Relaxed point defects in Cu2HgGeSeS3 (Cm)

Each is one defect in a periodic cell, named by the atoms that it adds and removes. Nearby atoms may have rearranged, and its site needn't be the most stable one. Unless it was free, the lattice is the bulk crystal's, which may come from another functional.

Ti in place of one Cu atom (Cu11Ge6Hg6S18Se6Ti, charge -1, atomic moments summing to 1.5 μB), loosely relaxed in r2SCAN:
48
Lattice="3.8917 -7.877 -5.3233 4.0042 -7.877 5.317 -7.8959 -7.877 0.0063" pbc="T T T"
S 1.755 -9.76 -4.064
S -1.895 -13.492 -3.985
Hg 1.945 -11.988 -2.749
Ge -1.963 -11.647 -2.7
Ge 1.791 -7.94 -2.718
Hg -1.958 -15.864 -2.577
Hg -2.148 -7.879 -2.525
Se 3.972 -15.788 -1.476
Se -0.122 -19.728 -1.397
S 4.094 -11.89 -1.372
S -3.792 -11.745 -1.373
Se -4.423 -7.874 -1.383
S 0.265 -15.777 -1.344
Se -0.163 -11.771 -1.181
S 0.077 -7.894 -1.248
Se 3.687 -7.877 -1.249
Se -0.221 -3.869 -1.244
Cu 3.947 -17.791 -0.106
Cu 0.136 -17.687 -0.093
Cu 3.893 -13.796 -0.133
Cu -3.938 -13.615 -0.08
Cu 3.96 -10.029 -0.068
Cu -4.017 -9.873 -0.057
Cu -3.968 -5.883 -0.111
Cu 0.093 -13.945 -0.035
Cu 0.014 -5.989 -0.017
Cu -0.006 -9.721 0.091
Cu -0.119 -1.944 0.244
Ti -0.099 -21.483 0.409
S -1.914 -17.542 0.896
S -1.95 -13.969 0.952
S 2.025 -17.831 1.132
S 1.979 -10.16 1.084
S -2.062 -9.666 1.125
S -2.01 -6.16 1.071
S 1.967 -5.681 1.067
S 1.989 -13.689 1.161
S -5.948 -10.045 1.181
S 5.655 -13.863 1.332
Ge -2.481 -15.773 2.354
Hg -1.756 -11.913 2.372
Ge 1.969 -11.868 2.507
Ge -1.886 -7.904 2.525
Hg 2.643 -7.923 2.499
Ge 1.927 -3.987 2.497
Hg -1.964 -19.386 2.577
S 0.223 -11.844 3.977
S -3.758 -15.578 4.889

Ti in place of one Cu atom (Cu11Ge6Hg6S18Se6Ti, charge -3), loosely relaxed in r2SCAN:
48
Lattice="3.8917 -7.877 -5.3233 4.0042 -7.877 5.317 -7.8959 -7.877 0.0063" pbc="T T T"
S 1.782 -10.068 -4.059
S -1.915 -13.475 -4.002
Ge 1.675 -7.9 -3.086
Hg 1.874 -12.123 -2.697
Ge -1.994 -11.63 -2.71
Hg -2.078 -15.815 -2.454
Hg -2.008 -7.92 -2.342
Se -0.105 -19.641 -1.516
S 0.237 -15.791 -1.357
Se 4 -15.779 -1.439
S 4.082 -11.852 -1.427
Se -4.353 -7.838 -1.372
S -3.792 -11.692 -1.335
Se 3.524 -7.881 -1.327
Se -0.21 -3.892 -1.266
Se -0.234 -11.801 -1.154
S 0.175 -7.932 -1.209
Cu -3.976 -13.641 -0.178
Cu 3.976 -17.798 -0.083
Cu 0.087 -17.672 -0.07
Cu 3.931 -13.756 -0.119
Cu 3.927 -9.992 -0.142
Cu 0.121 -13.998 0.001
Cu -3.968 -9.808 -0.01
Cu 0.018 -6.01 -0.042
Cu -3.921 -5.884 -0.05
Cu 0.009 -9.736 0.109
Cu -0.112 -1.957 0.232
Ti -0.067 -21.331 0.291
S -1.983 -17.406 0.874
S -1.987 -13.962 0.897
S 1.974 -10.282 1.027
S 1.957 -5.616 1.009
S 2.012 -17.822 1.113
S -1.966 -6.248 1.104
S 2.03 -13.783 1.171
S 5.788 -13.312 1.163
S -5.936 -9.976 1.168
S -2.025 -9.703 1.179
Hg -1.676 -11.989 2.334
Ge -2.517 -15.694 2.418
Ge 1.876 -3.948 2.42
Ge 1.989 -11.931 2.477
Hg 2.657 -7.954 2.468
Ge -1.869 -7.957 2.585
Hg -1.938 -19.122 2.654
S 0.246 -11.88 3.972
S -3.924 -15.517 5.08

Ti in place of one Cu atom (Cu11Ge6Hg6S18Se6Ti, charge -2, atomic moments summing to 0.7 μB), loosely relaxed in r2SCAN:
48
Lattice="3.8917 -7.877 -5.3233 4.0042 -7.877 5.317 -7.8959 -7.877 0.0063" pbc="T T T"
S 1.791 -9.983 -4.087
S -1.896 -13.492 -3.963
Ge 1.643 -7.877 -3.001
Hg 1.872 -12.078 -2.78
Ge -1.967 -11.637 -2.682
Hg -2.056 -15.861 -2.442
Hg -2.083 -7.897 -2.374
Se -0.083 -19.656 -1.497
Se 3.964 -15.782 -1.431
S 4.058 -11.824 -1.434
Se -4.446 -7.854 -1.391
S 0.253 -15.778 -1.343
S -3.782 -11.698 -1.334
Se 3.544 -7.866 -1.313
S 0.095 -7.935 -1.191
Se -0.176 -3.899 -1.245
Se -0.187 -11.795 -1.14
Cu 3.869 -13.727 -0.173
Cu 3.961 -17.814 -0.084
Cu 0.129 -17.688 -0.084
Cu -3.981 -13.633 -0.14
Cu 3.915 -9.974 -0.113
Cu -3.969 -5.885 -0.086
Cu 0.131 -13.967 0
Cu -3.987 -9.819 -0.016
Cu 0.032 -6.015 -0.012
Cu 0.034 -9.746 0.124
Cu -0.089 -1.945 0.225
Ti -0.036 -21.359 0.293
S -1.948 -17.469 0.856
S -1.973 -13.977 0.891
S 2.02 -17.827 1.14
S 5.781 -13.387 1.054
S 1.997 -10.168 1.117
S -2.002 -6.237 1.073
S 1.966 -5.676 1.072
S 2.026 -13.722 1.188
S -5.93 -10.004 1.182
S -2.03 -9.698 1.161
Ge -2.495 -15.744 2.319
Hg -1.693 -11.974 2.327
Ge 2.007 -11.891 2.518
Ge -1.886 -7.944 2.55
Hg 2.636 -7.912 2.543
Ge 1.895 -3.96 2.463
Hg -1.92 -19.248 2.614
S 0.236 -11.865 3.967
S -3.845 -15.532 4.979

Ti in place of one Cu atom (Cu11Ge6Hg6S18Se6Ti, atomic moments summing to 0.8 μB), loosely relaxed in r2SCAN:
48
Lattice="3.8917 -7.877 -5.3233 4.0042 -7.877 5.317 -7.8959 -7.877 0.0063" pbc="T T T"
S 1.726 -9.73 -4.078
S -1.936 -13.493 -4.021
Hg 1.975 -11.963 -2.755
Ge -1.967 -11.644 -2.721
Ge 1.787 -7.946 -2.709
Hg -1.927 -15.856 -2.606
Se 3.946 -15.763 -1.456
Se -0.1 -19.718 -1.399
S 4.108 -11.878 -1.363
S -3.787 -11.744 -1.378
Se -4.474 -7.861 -1.406
S 0.272 -15.755 -1.346
S 0.066 -7.876 -1.274
Se 3.695 -7.871 -1.283
Se -0.15 -11.749 -1.21
Se -0.206 -3.864 -1.231
Cu 3.92 -17.804 -0.128
Cu 0.147 -17.674 -0.096
Cu 0.121 -13.896 -0.055
Cu 3.913 -13.759 -0.105
Cu -3.94 -13.621 -0.083
Cu 3.948 -10.006 -0.063
Cu -4.031 -9.867 -0.073
Cu -3.975 -5.884 -0.106
Cu 0.025 -5.991 -0.01
Cu 0.009 -9.7 0.063
Cu -0.129 -1.962 0.271
Ti -0.132 -21.51 0.366
S -1.907 -17.557 0.883
S -1.929 -13.944 0.912
S 2.023 -17.812 1.134
S 1.988 -10.064 1.123
S -2.059 -9.648 1.097
S -2.01 -6.141 1.066
S 1.981 -5.722 1.093
S 2 -13.63 1.157
S -5.948 -10.058 1.177
S 5.651 -13.877 1.388
Ge -2.457 -15.751 2.277
Hg -1.742 -11.888 2.349
Ge 1.984 -11.823 2.518
Ge -1.89 -7.894 2.504
Hg 2.606 -7.887 2.534
Ge 1.942 -3.991 2.506
Hg -1.951 -19.351 2.617
Hg 1.823 -15.717 2.749
S 0.226 -11.842 3.966
S -3.839 -15.616 4.823

Ti in place of one Cu atom (Cu11Ge6Hg6S18Se6Ti, charge +2, atomic moments summing to 0.8 μB), loosely relaxed in r2SCAN:
48
Lattice="3.8917 -7.877 -5.3233 4.0042 -7.877 5.317 -7.8959 -7.877 0.0063" pbc="T T T"
S 1.87 -9.673 -4.158
S -2.053 -13.599 -4.102
Hg 1.963 -11.873 -2.746
Ge -2.039 -11.744 -2.724
Ge 1.887 -7.957 -2.702
Hg -1.972 -15.922 -2.645
Se -0.181 -19.627 -1.357
S 0.148 -15.751 -1.309
S -3.785 -11.818 -1.296
S 4.086 -11.81 -1.317
Se -4.132 -7.891 -1.259
S 0.15 -7.884 -1.282
Se 3.713 -15.743 -1.227
Se -0.195 -11.804 -1.245
Se 3.746 -7.863 -1.229
Se -0.196 -3.918 -1.243
Ti -0.05 -21.743 -0.048
Cu 3.944 -17.851 -0.003
Cu 0.035 -17.603 0.027
Cu 0.035 -13.891 -0.003
Cu -3.926 -13.667 0.012
Cu 3.944 -13.647 -0.005
Cu -3.949 -9.958 0.005
Cu 3.939 -9.962 -0.007
Cu 0.003 -9.744 0.023
Cu -0.015 -6.014 0.006
Cu -3.975 -5.856 0.009
Cu -0.064 -1.831 0.004
S -1.99 -17.526 1.109
S -1.966 -13.965 1.125
S -5.955 -10.055 1.107
S -2.005 -6.126 1.135
S 1.958 -5.717 1.116
S 1.975 -17.893 1.152
S 5.856 -13.973 1.234
S 1.966 -13.579 1.166
S 1.969 -10.053 1.151
S -2.006 -9.656 1.154
Ge -1.906 -15.75 2.498
Hg -1.741 -11.805 2.491
Hg 1.87 -7.884 2.475
Ge 1.878 -3.946 2.508
Hg 2.073 -15.728 2.587
Ge 1.962 -11.814 2.576
Ge -2.007 -7.881 2.564
Hg -1.903 -19.561 2.673
S -3.739 -15.796 3.922
S 0.234 -11.845 4.05

Mo in place of one Cu atom (Cu11Ge6Hg6MoS18Se6, charge +3), loosely relaxed in r2SCAN:
48
Lattice="3.8917 -7.877 -5.3233 4.0042 -7.877 5.317 -7.8959 -7.877 0.0063" pbc="T T T"
S -2.134 -13.648 -4.157
S 1.869 -9.677 -4.151
Hg 1.975 -11.869 -2.724
Ge -2.035 -11.755 -2.728
Ge 1.888 -7.961 -2.693
Hg -1.982 -15.959 -2.64
Se -0.151 -19.674 -1.318
S 0.135 -15.758 -1.312
S -3.784 -11.832 -1.298
S 4.097 -11.81 -1.314
Se -4.129 -7.88 -1.274
S 0.155 -7.877 -1.251
Se 3.709 -15.763 -1.211
Se -0.193 -11.806 -1.244
Se 3.747 -7.863 -1.225
Se -0.177 -3.902 -1.248
Mo -0.059 -21.71 -0.065
Cu 3.935 -17.871 0.027
Cu 0.026 -17.605 0.024
Cu 0.05 -13.891 -0.006
Cu -3.913 -13.674 0.019
Cu 3.961 -13.654 -0.012
Cu 3.928 -9.964 -0.012
Cu -3.962 -9.945 -0.044
Cu -0.004 -9.752 0.05
Cu -0.036 -5.991 0.03
Cu -3.994 -5.866 0.013
Cu -0.078 -1.817 -0.005
S -1.998 -17.525 1.095
S -1.952 -13.952 1.128
S -5.955 -10.051 1.08
S -2.035 -9.654 1.148
S -2.029 -6.119 1.148
S 1.963 -5.717 1.108
S 1.962 -17.9 1.153
S 5.923 -13.957 1.179
S 1.987 -13.595 1.174
S 1.975 -10.056 1.163
Hg 1.819 -7.87 2.44
Ge -1.904 -15.743 2.493
Hg -1.696 -11.786 2.458
Ge 1.883 -3.94 2.499
Hg 2.097 -15.742 2.603
Ge 1.97 -11.827 2.583
Ge -2.008 -7.882 2.57
Hg -1.88 -19.54 2.671
S -3.758 -15.715 3.988
S 0.239 -11.851 4.063

Mo in place of one Cu atom (Cu11Ge6Hg6MoS18Se6, charge +1), loosely relaxed in r2SCAN:
48
Lattice="3.8917 -7.877 -5.3233 4.0042 -7.877 5.317 -7.8959 -7.877 0.0063" pbc="T T T"
S 1.873 -9.652 -4.152
S -2.06 -13.637 -4.137
Hg 1.996 -11.839 -2.76
Hg -1.962 -15.872 -2.677
Ge -2.033 -11.786 -2.713
Ge 1.868 -7.902 -2.706
Se -0.153 -19.616 -1.287
S 0.15 -15.757 -1.295
S -3.789 -11.812 -1.292
S 4.108 -11.805 -1.338
Se -4.161 -7.881 -1.285
Se 3.712 -15.759 -1.236
Se -0.17 -11.811 -1.247
S 0.138 -7.914 -1.246
Se 3.743 -7.872 -1.24
Se -0.19 -3.926 -1.247
Mo -0.036 -21.707 -0.044
Cu 3.94 -17.865 0.021
Cu 0.038 -13.889 0
Cu -3.931 -13.677 0.008
Cu 3.933 -13.651 -0.048
Cu 3.947 -9.966 -0.01
Cu -3.966 -9.946 -0.005
Cu 0.005 -9.778 0.048
Cu -0.022 -6.02 -0.005
Cu -3.974 -5.846 -0.01
Cu -0.058 -1.856 0.006
Cu 0.031 -17.587 0.053
S -1.995 -17.545 1.12
S -1.961 -13.959 1.119
S 5.877 -13.945 1.116
S -5.959 -10.041 1.109
S -2.017 -9.642 1.142
S 1.946 -5.725 1.11
S 1.971 -17.91 1.173
S 1.978 -13.59 1.162
S 1.983 -10.053 1.165
S -2.017 -6.115 1.151
Ge -1.979 -15.75 2.497
Hg -1.798 -11.794 2.515
Hg 1.918 -7.868 2.502
Ge 1.935 -3.942 2.503
Hg -1.893 -19.651 2.621
Hg 2.066 -15.735 2.615
Ge 1.967 -11.823 2.574
Ge -2.013 -7.88 2.567
S -3.772 -15.76 4.015
S 0.238 -11.84 4.04

Mo in place of one Cu atom (Cu11Ge6Hg6MoS18Se6, charge -1, atomic moments summing to 1.6 μB), loosely relaxed in r2SCAN:
48
Lattice="3.8917 -7.877 -5.3233 4.0042 -7.877 5.317 -7.8959 -7.877 0.0063" pbc="T T T"
S 1.758 -9.745 -4.079
S -1.902 -13.519 -4.048
Hg 1.983 -11.969 -2.747
Ge -1.962 -11.685 -2.732
Ge 1.791 -7.924 -2.73
Hg -1.931 -15.817 -2.605
Hg -2.119 -7.884 -2.506
Se 3.969 -15.774 -1.495
S 4.113 -11.881 -1.363
S -3.772 -11.738 -1.367
Se -4.423 -7.846 -1.388
Se -0.112 -19.758 -1.268
S 0.272 -15.781 -1.326
Se 3.697 -7.877 -1.272
Se -0.202 -3.83 -1.251
Se -0.155 -11.788 -1.202
S 0.105 -7.89 -1.234
Cu 3.954 -17.767 -0.141
Cu 3.845 -13.793 -0.146
Cu -3.966 -13.621 -0.062
Cu 3.968 -10.02 -0.06
Cu -4.004 -9.833 -0.088
Cu -3.966 -5.85 -0.106
Cu 0.145 -17.663 -0.029
Cu 0.069 -13.923 -0.029
Cu -0.024 -5.969 -0.034
Cu -0.048 -9.738 0.085
Cu -0.081 -1.905 0.283
Mo -0.13 -21.517 0.435
S -1.919 -17.555 0.919
S -1.976 -13.99 0.954
S 1.961 -10.18 1.044
S 2.052 -17.834 1.141
S -2.069 -9.684 1.139
S -2.017 -6.152 1.082
S 1.943 -5.699 1.062
S 1.972 -13.697 1.166
S -5.92 -10.043 1.201
S 5.61 -13.872 1.293
Ge -2.483 -15.79 2.363
Hg -1.81 -11.953 2.427
Ge 1.98 -11.862 2.493
Hg 2.631 -7.972 2.483
Ge -1.894 -7.911 2.521
Ge 1.964 -4.013 2.513
Hg -1.915 -19.421 2.596
S 0.238 -11.828 3.958
S -3.776 -15.56 4.806

Mo in place of one Cu atom (Cu11Ge6Hg6MoS18Se6, charge -3), loosely relaxed in r2SCAN:
48
Lattice="3.8917 -7.877 -5.3233 4.0042 -7.877 5.317 -7.8959 -7.877 0.0063" pbc="T T T"
S -2.143 -13.79 -4.713
S 1.754 -9.849 -4.004
Hg -2.17 -15.463 -2.772
Ge -2.038 -11.944 -2.847
Ge 1.599 -7.741 -2.849
Ge 1.839 -15.738 -2.7
Hg -1.833 -8.003 -2.672
Hg 1.938 -11.841 -2.468
Se -0.088 -19.662 -1.372
S 0.03 -15.771 -1.36
Se -4.132 -7.869 -1.431
Se -0.065 -4.254 -1.408
Se 3.759 -15.748 -1.32
S -3.83 -11.699 -1.346
S 4.18 -11.719 -1.269
Se 3.589 -7.809 -1.31
Se -0.252 -11.755 -1.103
S 0.053 -8 -1.032
Mo 0.014 -22.275 -0.588
Cu -3.859 -5.885 -0.15
Cu 0.158 -13.926 -0.083
Cu -3.938 -13.599 -0.103
Cu 3.923 -17.847 -0.005
Cu 4.015 -13.673 -0.044
Cu -4.047 -9.868 -0.014
Cu 3.928 -9.823 0.002
Cu -0.143 -17.547 0.13
Cu -0.101 -6.133 0.19
Cu 0.047 -9.81 0.261
Cu -0.135 -2.652 0.391
S 6.172 -13.69 0.765
S -1.891 -13.816 0.951
S 1.911 -5.529 1.019
S 1.901 -17.902 1.084
S 2.05 -13.627 1.132
S -2.095 -9.553 1.143
S -5.956 -9.983 1.245
S -2.133 -17.169 1.259
S 2.035 -9.974 1.296
S -2.091 -6.048 1.277
Hg -1.758 -19.421 2.331
Hg -1.787 -11.746 2.384
Ge 2.032 -11.847 2.542
Ge -5.908 -11.764 2.558
Hg 2.319 -7.567 2.632
Ge -2.231 -15.214 2.725
S 0.263 -11.824 3.96
S 3.894 -8.667 4.555

Mo in place of one Cu atom (Cu11Ge6Hg6MoS18Se6, charge -2, atomic moments summing to 0.9 μB), loosely relaxed in r2SCAN:
48
Lattice="3.8917 -7.877 -5.3233 4.0042 -7.877 5.317 -7.8959 -7.877 0.0063" pbc="T T T"
S -2.13 -13.815 -4.752
S 1.665 -9.812 -3.961
Ge -2.06 -11.961 -2.888
Hg -2.007 -15.473 -2.839
Ge 1.908 -7.876 -2.803
Hg 2.004 -11.939 -2.408
Se -4.101 -7.893 -1.432
Se -0.164 -19.743 -1.273
S 0.079 -15.741 -1.337
Se 3.766 -15.724 -1.331
S -3.825 -11.701 -1.349
S 0.148 -7.886 -1.345
Se 3.749 -7.821 -1.275
Se -0.196 -4.198 -1.338
S 4.196 -11.794 -1.192
Se -0.262 -11.691 -1.191
Cu -3.839 -5.89 -0.18
Cu 3.887 -17.808 -0.068
Cu 0.108 -13.841 -0.114
Cu -3.908 -13.553 -0.059
Cu -4.055 -9.879 -0.003
Cu 3.949 -9.875 0.043
Cu -0.16 -17.563 0.107
Cu 4.024 -13.727 0.072
Cu 0.015 -9.666 0.093
Cu -0.079 -6.162 0.101
Cu -0.206 -2.589 0.53
S 1.889 -17.922 1.047
S 6.072 -14.003 1.05
S -1.903 -13.781 0.994
S 1.915 -5.541 0.995
S 1.998 -13.553 1.115
S -2.062 -9.53 1.102
S -2.107 -17.157 1.242
S 1.981 -9.914 1.225
S -2.053 -6.045 1.222
S -5.974 -10.028 1.285
Hg -1.88 -11.7 2.438
Hg 2.1 -15.837 2.471
Ge 1.96 -11.764 2.516
Hg -1.921 -19.233 2.644
Ge -2.032 -7.844 2.6
Hg 2.314 -7.583 2.635
Ge 1.97 -3.942 2.574
Ge -2.23 -15.214 2.765
S 0.216 -11.797 3.96
S 3.987 -8.782 4.431
Mo -3.851 -14.489 4.71

Mo in place of one Cu atom (Cu11Ge6Hg6MoS18Se6, atomic moments summing to 0.7 μB), loosely relaxed in r2SCAN:
48
Lattice="3.8917 -7.877 -5.3233 4.0042 -7.877 5.317 -7.8959 -7.877 0.0063" pbc="T T T"
S 1.879 -9.656 -4.142
S -1.966 -13.629 -4.034
Hg 1.998 -11.835 -2.769
Ge -2.011 -11.768 -2.684
Hg -1.953 -7.871 -2.674
Ge 1.843 -7.866 -2.724
Hg -1.993 -15.918 -2.641
S 4.109 -11.814 -1.355
S 0.151 -15.775 -1.287
Se 3.724 -15.779 -1.265
S -3.787 -11.803 -1.295
Se -4.185 -7.852 -1.287
Se -0.199 -3.917 -1.251
Se -0.131 -19.653 -1.221
Se -0.15 -11.805 -1.221
S 0.122 -7.928 -1.226
Se 3.72 -7.871 -1.223
Cu 3.906 -13.679 -0.096
Mo 0.037 -21.708 0.04
Cu 3.965 -17.855 0.019
Cu 0.043 -13.903 -0.002
Cu -3.928 -13.669 0.011
Cu 3.967 -9.986 -0.024
Cu -3.973 -9.918 -0.032
Cu -0.02 -6.019 -0.008
Cu -3.964 -5.821 -0.008
Cu -0.082 -1.815 -0.03
Cu 0.037 -17.592 0.081
Cu -0.015 -9.779 0.074
S 5.879 -13.929 1.018
S -1.995 -17.554 1.128
S -1.954 -13.952 1.11
S 1.984 -10.106 1.132
S -5.982 -9.993 1.058
S -2.038 -9.641 1.145
S 1.946 -5.712 1.104
S 1.997 -17.909 1.181
S 1.98 -13.621 1.168
S -2.008 -6.115 1.15
Ge -2.026 -15.743 2.499
Hg -1.849 -11.804 2.527
Hg 1.958 -7.895 2.46
Ge 1.965 -3.912 2.488
Hg -1.905 -19.709 2.581
Ge 1.961 -11.843 2.565
Ge -2.017 -7.881 2.567
S -3.82 -15.685 4.022
S 0.227 -11.834 4.026

Mo in place of one Cu atom (Cu11Ge6Hg6MoS18Se6, charge +2, atomic moments summing to 0.9 μB), loosely relaxed in r2SCAN:
48
Lattice="3.8917 -7.877 -5.3233 4.0042 -7.877 5.317 -7.8959 -7.877 0.0063" pbc="T T T"
S -2.084 -13.634 -4.154
S 1.869 -9.668 -4.156
Hg -1.976 -15.909 -2.657
Hg 1.985 -11.852 -2.739
Ge -2.04 -11.767 -2.728
Ge 1.886 -7.946 -2.699
Se -0.147 -19.629 -1.312
S 0.141 -15.754 -1.307
S -3.782 -11.816 -1.292
Se -0.188 -11.819 -1.251
S 4.098 -11.817 -1.318
Se -4.139 -7.882 -1.268
S 0.153 -7.894 -1.263
Se 3.709 -15.759 -1.225
Se 3.747 -7.87 -1.227
Se -0.189 -3.913 -1.242
Mo -0.052 -21.714 -0.059
Cu 3.937 -17.869 0.017
Cu 0.03 -17.594 0.037
Cu 0.051 -13.893 0.003
Cu -3.921 -13.671 0.012
Cu 3.961 -13.659 -0.014
Cu 3.939 -9.973 -0.009
Cu -3.969 -9.945 -0.01
Cu -0.012 -9.768 0.028
Cu -0.028 -6.012 0.007
Cu -3.977 -5.853 0.008
Cu -0.068 -1.829 0.002
S -1.997 -17.527 1.113
S -1.958 -13.96 1.121
S -5.962 -10.052 1.108
S -2.024 -9.651 1.148
S -2.014 -6.119 1.148
S 1.955 -5.713 1.107
S 1.969 -17.899 1.161
S 5.893 -13.955 1.185
S 1.987 -13.588 1.168
S 1.968 -10.057 1.152
Hg 1.849 -7.873 2.448
Ge -1.929 -15.742 2.502
Hg -1.736 -11.794 2.473
Ge 1.906 -3.946 2.513
Hg 2.079 -15.738 2.605
Ge 1.967 -11.819 2.576
Ge -2.013 -7.88 2.568
Hg -1.891 -19.573 2.669
S -3.767 -15.753 3.98
S 0.235 -11.849 4.049

Cr in place of one Cu atom (CrCu11Ge6Hg6S18Se6, charge +3, atomic moments summing to 1.6 μB), loosely relaxed in r2SCAN:
48
Lattice="3.8917 -7.877 -5.3233 4.0042 -7.877 5.317 -7.8959 -7.877 0.0063" pbc="T T T"
S -2.042 -13.569 -4.161
S 1.867 -9.682 -4.159
Hg -1.976 -15.857 -2.688
Hg 1.971 -11.873 -2.748
Ge -2.042 -11.759 -2.733
Ge 1.896 -7.951 -2.72
Se -0.154 -19.619 -1.297
S 0.137 -15.742 -1.326
S -3.796 -11.821 -1.308
Se -0.19 -11.807 -1.256
S 4.086 -11.816 -1.312
S 0.154 -7.881 -1.296
Se 3.722 -15.747 -1.232
Se -4.128 -7.881 -1.248
Se 3.754 -7.861 -1.239
Se -0.193 -3.928 -1.245
Cr -0.041 -21.741 -0.043
Cu 3.928 -17.849 -0.001
Cu 0.02 -17.591 0.016
Cu 0.028 -13.887 -0.008
Cu -3.926 -13.668 0.014
Cu 3.94 -13.663 -0.001
Cu -3.966 -9.957 0
Cu 3.948 -9.959 -0.008
Cu 0 -9.744 0.006
Cu 0.001 -6.013 -0.001
Cu -3.965 -5.837 0.014
Cu -0.059 -1.852 0.001
S -1.998 -17.522 1.143
S -1.97 -13.963 1.144
S -5.95 -10.059 1.138
S 1.97 -10.053 1.14
S -2.009 -9.652 1.143
S -1.988 -6.124 1.138
S 1.966 -5.72 1.143
S 1.962 -17.886 1.161
S 5.853 -13.995 1.184
S 1.955 -13.586 1.172
Ge -1.937 -15.74 2.539
Hg -1.765 -11.792 2.499
Hg 1.899 -7.908 2.487
Ge 1.914 -3.955 2.544
Hg -1.912 -19.622 2.64
Hg 2.068 -15.734 2.592
Ge 1.962 -11.814 2.571
Ge -1.999 -7.884 2.561
S -3.773 -15.796 3.973
S 0.228 -11.837 4.041

Cr in place of one Cu atom (CrCu11Ge6Hg6S18Se6, charge +1, atomic moments summing to 3.3 μB), loosely relaxed in r2SCAN:
48
Lattice="3.8917 -7.877 -5.3233 4.0042 -7.877 5.317 -7.8959 -7.877 0.0063" pbc="T T T"
S 1.894 -9.65 -4.171
S -1.945 -13.561 -4.125
Hg 1.959 -11.843 -2.756
Hg -1.983 -15.814 -2.707
Ge -2.032 -11.768 -2.728
Ge 1.867 -7.903 -2.743
Se -0.196 -19.648 -1.272
S 0.141 -15.752 -1.317
Se 3.72 -15.744 -1.252
S -3.788 -11.816 -1.306
S 4.077 -11.81 -1.316
S 0.142 -7.874 -1.296
Se 3.733 -7.857 -1.26
Se -0.19 -11.8 -1.239
Se -4.156 -7.882 -1.244
Se -0.214 -3.918 -1.236
Cr 0.003 -21.778 0.02
Cu 3.958 -17.832 -0.007
Cu 0.031 -17.597 0.016
Cu -0.003 -13.9 -0.004
Cu -3.931 -13.671 0.005
Cu 3.879 -13.664 -0.024
Cu -3.938 -9.959 0.004
Cu 3.953 -9.954 -0.005
Cu -0.012 -9.733 0.011
Cu 0.021 -6.013 0.003
Cu -3.896 -5.807 -0.016
Cu 0.002 -1.831 0.021
S -1.983 -17.542 1.126
S -1.987 -13.985 1.144
S 1.962 -10.057 1.128
S -1.964 -6.117 1.142
S 1.972 -5.722 1.14
S 1.982 -17.901 1.151
S 5.789 -13.961 1.187
S 1.926 -13.591 1.166
S -5.919 -10.06 1.16
S -1.999 -9.667 1.165
Ge -1.955 -15.774 2.523
Hg 1.939 -7.904 2.516
Ge 1.903 -3.965 2.549
Hg -1.917 -19.653 2.634
Hg 2.036 -15.746 2.595
Hg -1.847 -11.838 2.553
Ge 1.952 -11.811 2.559
Ge -2.007 -7.881 2.557
S -3.754 -15.827 3.906
S 0.222 -11.816 4.018

Cr in place of one Cu atom (CrCu11Ge6Hg6S18Se6, charge -1, atomic moments summing to 3.2 μB), loosely relaxed in r2SCAN:
48
Lattice="3.8917 -7.877 -5.3233 4.0042 -7.877 5.317 -7.8959 -7.877 0.0063" pbc="T T T"
S 1.898 -9.665 -4.159
S -1.893 -13.533 -4.119
Hg -2.048 -15.748 -2.776
Ge -2.03 -11.756 -2.746
Hg 1.984 -11.83 -2.718
Ge 1.857 -7.916 -2.713
S 0.126 -15.758 -1.326
S -3.788 -11.803 -1.291
S 4.087 -11.828 -1.291
S 0.136 -7.907 -1.265
Se -0.228 -3.939 -1.255
Se -0.204 -19.688 -1.235
Se 3.712 -15.754 -1.25
Se -0.193 -11.803 -1.232
Se 3.706 -7.862 -1.217
Se -4.183 -7.844 -1.235
Cu 3.975 -17.836 -0.007
Cu 0.032 -17.613 0.004
Cu 0.006 -13.908 -0.009
Cu -3.922 -13.659 0.009
Cu 3.914 -13.691 -0.024
Cu 3.987 -9.963 -0.015
Cu -3.933 -9.936 -0.01
Cu -0.022 -9.764 0.032
Cu 0.04 -6.018 -0.001
Cu -3.845 -5.765 -0.019
Cu -0.014 -1.859 0.011
Cr 0.049 -21.873 0.097
S 1.994 -17.869 1.148
S -1.966 -17.549 1.132
S -1.972 -13.989 1.138
S 1.979 -10.092 1.104
S -5.927 -9.963 1.104
S 1.984 -5.698 1.135
S 5.804 -14.003 1.216
S 1.936 -13.6 1.152
S -2.005 -9.648 1.166
S -1.937 -6.104 1.155
Hg 1.929 -7.893 2.432
Ge -2 -15.774 2.54
Ge 1.94 -11.825 2.538
Ge 1.939 -3.895 2.527
Hg -1.913 -19.684 2.616
Hg 2.023 -15.739 2.588
Hg -1.949 -11.829 2.584
Ge -2.022 -7.874 2.574
S -3.794 -15.848 3.892
S 0.2 -11.8 3.991

Cr in place of one Cu atom (CrCu11Ge6Hg6S18Se6, atomic moments summing to 3.9 μB), relaxed in r2SCAN:
48
Lattice="3.8917 -7.877 -5.3233 4.0042 -7.877 5.317 -7.8959 -7.877 0.0063" pbc="T T T"
S 1.886 -9.66 -4.161
S -1.944 -13.56 -4.12
Hg -1.996 -15.766 -2.731
Ge -2.017 -11.778 -2.739
Hg 1.975 -11.834 -2.739
Ge 1.858 -7.902 -2.735
Se -0.193 -19.647 -1.294
S 0.145 -15.749 -1.321
Se 3.737 -15.744 -1.267
S -3.774 -11.811 -1.306
S 4.103 -11.812 -1.32
S 0.139 -7.902 -1.273
Se -0.213 -3.948 -1.259
Se -0.182 -11.792 -1.229
Se -4.169 -7.859 -1.245
Se 3.723 -7.86 -1.246
Cu 3.955 -17.832 -0.006
Cu 0.031 -17.602 0.006
Cu -0.003 -13.899 -0.005
Cu -3.931 -13.665 0.011
Cu 3.881 -13.669 -0.026
Cu -3.953 -9.952 -0.001
Cu 3.969 -9.958 -0.007
Cu -0.011 -9.747 0.044
Cu 0.026 -6.023 0
Cu -3.884 -5.781 -0.009
Cu -0.024 -1.878 0.009
Cr -0.015 -21.843 0.061
S -1.971 -17.554 1.124
S -1.984 -13.992 1.14
S 1.975 -10.059 1.126
S -5.949 -10.019 1.132
S -1.956 -6.102 1.145
S 1.968 -5.697 1.14
S 1.977 -17.892 1.154
S 5.772 -13.984 1.214
S 1.922 -13.597 1.161
S -2.011 -9.645 1.158
Ge -1.984 -15.783 2.526
Hg 1.987 -7.881 2.519
Ge 1.94 -3.917 2.538
Hg -1.894 -19.673 2.612
Hg 2.036 -15.748 2.61
Hg -1.892 -11.832 2.558
Ge 1.951 -11.814 2.551
Ge -2.007 -7.871 2.558
S -3.761 -15.856 3.915
S 0.213 -11.807 3.999
